Relaxed point defects in ZnZrN2 (P3m1)

Each is one defect in a periodic cell, named by the atoms that it adds and removes. Nearby atoms may have rearranged, and its site needn't be the most stable one. Unless it was free, the lattice is the bulk crystal's, which may come from another functional.

Zr in place of one N atom (N35Zn18Zr19, charge -2, atomic moments summing to 0.7 μB), loosely relaxed in r2SCAN+rVV10:
72
Lattice="9.8153 0 0 4.9076 8.5003 0 0 0 10.522" pbc="T T T"
Zn 9.87 5.688 0.002
Zn 13.079 5.672 0.007
Zn 11.453 8.492 0.009
Zn 11.444 3.317 0.134
Zn 8.592 8.246 0.126
Zn 14.292 8.24 0.095
N 5.015 0.96 1.031
N 8.097 0.96 1.039
N 6.553 3.784 1.026
N 3.328 3.874 1.046
N 4.881 6.519 1.038
N 9.767 3.89 1.058
N 8.259 6.508 1.052
N 11.468 6.627 1.083
Zr 3.258 1.879 2.225
Zr 9.789 1.895 2.278
Zr 6.541 7.522 2.265
Zr 6.528 1.885 2.397
Zr 4.9 4.709 2.405
Zr 8.175 4.717 2.381
Zr 11.443 4.733 2.484
Zr 9.823 7.534 2.484
Zr 13.062 7.543 2.465
N 0.044 0.02 3.266
N 3.241 0.021 3.274
N 1.641 2.797 3.282
N 4.87 2.805 3.327
N 8.2 2.809 3.336
N 6.536 5.694 3.34
N 6.549 0 3.408
N 3.274 5.672 3.41
N 9.815 5.667 3.42
Zn 11.449 2.852 5.214
Zn 8.189 8.492 5.209
Zn 14.715 8.495 5.203
Zn 4.908 2.832 5.262
Zn 8.177 2.828 5.267
Zn 6.539 5.671 5.268
Zn 9.83 5.681 5.344
Zn 13.067 5.681 5.335
Zn 11.449 8.479 5.333
N 1.635 0.951 6.118
N 4.912 0.946 6.231
N 8.174 0.944 6.22
N 3.277 3.783 6.229
N 6.548 3.786 6.237
N 9.815 3.785 6.236
N 4.9 6.617 6.221
N 8.182 6.618 6.233
N 11.454 6.617 6.273
Zr 3.214 1.858 7.522
Zr 9.837 1.86 7.527
Zr 6.528 7.587 7.524
Zr 6.529 1.878 7.63
Zr 4.894 4.71 7.628
Zr 8.164 4.711 7.624
Zr 11.438 4.679 7.639
Zr 9.769 7.571 7.634
Zr 13.112 7.57 7.616
N 6.543 0.037 8.613
N 4.906 2.84 8.597
N 8.18 2.839 8.597
N 3.296 5.655 8.607
N 6.544 5.673 8.59
N 9.799 5.661 8.597
N 11.455 2.887 8.743
N 8.23 8.485 8.739
N 14.675 8.483 8.725
Zr 1.645 0.954 9.745
Zn 8.165 2.847 10.511
Zn 4.965 2.862 10.509
Zn 6.554 5.64 10.505

Zr in place of one N atom (N35Zn18Zr19, charge -4, atomic moments summing to 0.7 μB), loosely relaxed in r2SCAN+rVV10:
72
Lattice="9.8153 0 0 4.9076 8.5003 0 0 0 10.522" pbc="T T T"
Zn 9.87 5.691 -0.001
Zn 13.082 5.68 0.005
Zn 11.47 8.488 0.007
Zn 14.335 8.253 0.093
Zn 11.437 3.306 0.162
Zn 8.573 8.252 0.15
N 5.04 0.934 1.036
N 8.11 0.954 1.029
N 6.539 3.772 1.034
N 3.328 3.901 1.049
N 9.738 3.904 1.041
N 4.885 6.52 1.033
N 8.252 6.487 1.041
N 11.473 6.625 1.057
Zr 3.159 1.822 2.123
Zr 9.825 1.874 2.238
Zr 6.543 7.544 2.245
Zr 6.504 1.883 2.417
Zr 4.888 4.679 2.424
Zr 8.172 4.704 2.409
Zr 13.069 7.537 2.446
Zr 11.447 4.714 2.487
Zr 9.817 7.538 2.469
N 0.011 0 3.276
N 4.876 2.801 3.337
N 8.195 2.801 3.345
N 11.444 2.826 3.309
N 8.171 8.487 3.293
N 6.531 5.687 3.352
N 9.815 5.667 3.415
N 13.085 5.675 3.416
N 11.461 8.484 3.409
Zn 11.449 2.867 5.226
Zn 8.192 8.496 5.212
Zn 14.713 8.496 5.203
Zn 4.905 2.836 5.258
Zn 8.182 2.829 5.267
Zn 6.541 5.679 5.273
Zn 9.839 5.692 5.338
Zn 13.07 5.699 5.335
Zn 11.456 8.483 5.33
N 1.629 0.949 6.105
N 4.924 0.948 6.221
N 8.173 0.946 6.214
N 3.285 3.8 6.223
N 6.548 3.785 6.248
N 9.808 3.803 6.24
N 4.901 6.62 6.219
N 8.19 6.614 6.237
N 11.456 6.622 6.259
Zr 3.203 1.855 7.519
Zr 9.852 1.86 7.543
Zr 6.534 7.598 7.548
Zr 6.527 1.88 7.632
Zr 4.893 4.711 7.634
Zr 8.168 4.712 7.626
Zr 11.442 4.665 7.628
Zr 9.756 7.586 7.623
Zr 13.126 7.584 7.61
N 6.543 0.033 8.609
N 4.915 2.846 8.605
N 8.174 2.848 8.602
N 3.292 5.661 8.605
N 6.548 5.664 8.598
N 9.81 5.673 8.593
N 8.245 8.484 8.748
N 14.677 8.488 8.718
N 11.46 2.91 8.756
Zr 1.681 0.986 9.736
Zn 4.932 2.841 10.52
Zn 8.16 2.847 10.521
Zn 6.553 5.638 10.519

Zr in place of one Zn atom (N36Zn17Zr19, charge +2), loosely relaxed in r2SCAN+rVV10:
72
Lattice="9.8153 0 0 4.9076 8.5003 0 0 0 10.522" pbc="T T T"
Zn 4.91 2.83 -0.001
Zn 8.202 2.9 0.001
Zn 11.446 2.898 0.003
Zn 6.612 5.648 0
Zn 13.026 5.647 0.001
Zn 9.819 5.665 0.016
Zn 11.401 8.443 0.002
Zn 8.239 8.451 0.002
N 1.607 0.928 0.985
N 4.919 0.947 0.994
N 8.235 0.918 0.996
N 3.28 3.786 0.999
N 6.556 3.784 1.003
N 9.824 3.776 1.034
N 8.183 6.619 1.033
N 11.464 6.616 1.042
N 4.914 6.671 0.992
Zr 6.517 1.89 2.348
Zr 4.899 4.688 2.349
Zr 3.28 1.89 2.352
Zr 8.181 4.72 2.368
Zr 11.432 4.712 2.372
Zr 9.8 7.541 2.373
Zr 9.812 1.919 2.502
Zr 6.574 7.53 2.497
Zr 13.051 7.532 2.485
N 3.285 0.025 3.349
N 6.531 0.022 3.343
N 4.906 2.827 3.334
N 8.156 2.835 3.344
N 3.287 5.642 3.342
N 6.533 5.643 3.344
N 9.82 5.668 3.347
N 0.006 -0.001 3.375
N 1.666 2.829 3.35
Zn 3.311 0.03 5.276
Zn 6.521 0.03 5.272
Zn 1.687 2.846 5.276
Zn 4.914 2.83 5.277
Zn 8.144 2.85 5.272
Zn 3.288 5.625 5.27
Zn 6.546 5.624 5.272
Zn 9.825 5.669 5.279
Zn 4.913 8.498 5.29
N 1.662 0.958 6.244
N 8.174 0.961 6.237
N 4.918 6.598 6.235
N 4.919 0.952 6.272
N 3.285 3.782 6.272
N 6.553 3.782 6.274
N 9.826 3.786 6.254
N 8.193 6.614 6.255
N 11.459 6.616 6.255
Zr 9.805 1.913 7.517
Zr 6.564 7.526 7.519
Zr 13.054 7.528 7.522
Zr 3.267 1.879 7.638
Zr 6.535 1.873 7.639
Zr 4.898 4.71 7.633
Zr 8.175 4.713 7.64
Zr 11.439 4.706 7.637
Zr 9.804 7.545 7.634
N 4.914 8.499 8.491
N 4.913 2.834 8.607
N 8.201 2.82 8.602
N 11.434 2.817 8.602
N 6.546 5.686 8.601
N 9.821 5.668 8.617
N 13.088 5.69 8.601
N 8.16 8.489 8.602
N 11.475 8.485 8.603
Zr 0.016 0.008 10.514

Zr in place of one Zn atom (N36Zn17Zr19, charge +1, atomic moments summing to 0.7 μB), loosely relaxed in r2SCAN+rVV10:
72
Lattice="9.8153 0 0 4.9076 8.5003 0 0 0 10.522" pbc="T T T"
Zn 4.906 2.83 -0.001
Zn 8.201 2.896 0.004
Zn 11.46 2.898 0.002
Zn 13.04 5.648 0.002
Zn 6.609 5.65 0.004
Zn 9.822 5.667 0.026
Zn 8.246 8.47 0
Zn 11.407 8.457 0.001
N 1.619 0.938 0.993
N 4.92 0.947 0.991
N 8.214 0.928 0.987
N 3.279 3.793 0.995
N 6.553 3.787 1.001
N 9.825 3.775 1.028
N 8.179 6.626 1.027
N 11.471 6.623 1.032
N 4.912 6.662 0.984
Zr 3.261 1.88 2.329
Zr 6.522 1.89 2.345
Zr 4.899 4.691 2.353
Zr 8.172 4.716 2.38
Zr 11.429 4.711 2.372
Zr 9.797 7.54 2.366
Zr 9.809 1.89 2.48
Zr 6.547 7.545 2.479
Zr 13.042 7.532 2.478
N 3.294 0.017 3.347
N 6.53 0.022 3.347
N 1.662 2.849 3.349
N 4.905 2.83 3.341
N 3.286 5.648 3.346
N 6.536 5.647 3.349
N 9.816 5.671 3.347
N 8.158 2.845 3.351
N 14.713 8.493 3.387
Zn 3.319 0.023 5.269
Zn 6.523 0.025 5.271
Zn 1.686 2.846 5.271
Zn 4.915 2.83 5.271
Zn 8.156 2.848 5.273
Zn 3.289 5.622 5.27
Zn 6.554 5.621 5.272
Zn 9.825 5.662 5.276
Zn 4.915 8.496 5.298
N 1.669 0.956 6.244
N 8.173 0.958 6.242
N 4.92 6.59 6.24
N 4.921 0.951 6.272
N 3.284 3.781 6.274
N 6.558 3.779 6.28
N 9.828 3.783 6.257
N 8.195 6.611 6.256
N 11.455 6.611 6.251
Zr 9.807 1.906 7.528
Zr 6.563 7.531 7.523
Zr 13.052 7.529 7.524
Zr 3.263 1.877 7.641
Zr 6.534 1.877 7.637
Zr 4.9 4.712 7.64
Zr 8.17 4.71 7.643
Zr 11.442 4.71 7.636
Zr 9.808 7.541 7.637
N 4.906 8.488 8.501
N 4.913 2.831 8.604
N 8.208 2.816 8.604
N 11.437 2.818 8.602
N 6.549 5.689 8.603
N 9.822 5.665 8.623
N 13.094 5.685 8.6
N 8.163 8.487 8.602
N 11.477 8.488 8.601
Zr 0.014 0.014 10.516
